Relaxed structures: I4/mmm Ca2ZnN2(001) on Fm-3m MgS(100)

1 cell of Ca2ZnN2(001) on 1 of MgS(100), with [100] along [011]; the film is strained by +2.8% and +2.8% in the plane and −0.9% along its normal. The learned potential PET-MAD placed the film on the substrate, for up to three pairs of terminations. DFT then relaxed up to 6 Å on each side of the interface, with the rest of the substrate held and the rest of the film rigid, and the same atoms of each slab alone.

The interface (8 Ca, 7 Mg, 8 N, 7 S and 4 Zn atoms), relaxed in r2SCAN+rVV10:
34
Lattice="3.6629 0 0 0 3.6629 0 0 0 53.76" pbc="T T F"
S 1.83 1.828 6.605
Mg 3.66 3.662 6.789
Mg 1.831 1.831 9.216
S 3.662 3.66 9.296
Mg 0 0 11.86
S 1.831 1.831 11.86
S 0 0 14.45
Mg 1.831 1.831 14.45
Mg 0 0 17.041
S 1.831 1.831 17.041
Mg 1.832 1.83 19.593
S 0.001 3.661 19.666
S 1.832 1.83 22.151
Mg 0.001 3.661 22.439
Ca 1.835 1.826 24.736
N 0 3.662 24.787
Zn 0.008 3.65 26.603
N 0.015 3.639 28.422
Ca 1.844 1.809 28.625
Ca 0.014 3.64 30.768
N 1.845 1.808 30.968
Zn 1.845 1.808 32.792
N 1.845 1.809 34.616
Ca 0.014 3.64 34.818
Ca 1.845 1.808 36.977
N 0.013 3.64 37.176
Zn 0.014 3.64 39.001
N 0.013 3.64 40.825
Ca 1.845 1.808 41.026
Ca 0.013 3.639 43.163
N 1.85 1.806 43.357
Zn 1.849 1.81 45.176
N 1.848 1.81 47.002
Ca 0.019 3.64 47.213

The strained slab of I4/mmm Ca2ZnN2(001) alone (8 Ca, 8 N and 4 Zn atoms), relaxed in r2SCAN+rVV10:
20
Lattice="3.6629 0 0 0 3.6629 0 0 0 35.84" pbc="T T F"
Ca 1.842 1.809 6.619
N 0.008 3.642 6.801
Zn 0.01 3.641 8.626
N 0.011 3.64 10.444
Ca 1.842 1.809 10.647
Ca 0.01 3.64 12.792
N 1.841 1.809 12.991
Zn 1.842 1.809 14.816
N 1.841 1.809 16.64
Ca 0.01 3.64 16.841
Ca 1.842 1.809 19.001
N 0.01 3.64 19.2
Zn 0.01 3.64 21.024
N 0.01 3.64 22.849
Ca 1.842 1.809 23.05
Ca 0.009 3.64 25.186
N 1.846 1.807 25.38
Zn 1.846 1.81 27.2
N 1.844 1.811 29.026
Ca 0.015 3.641 29.237
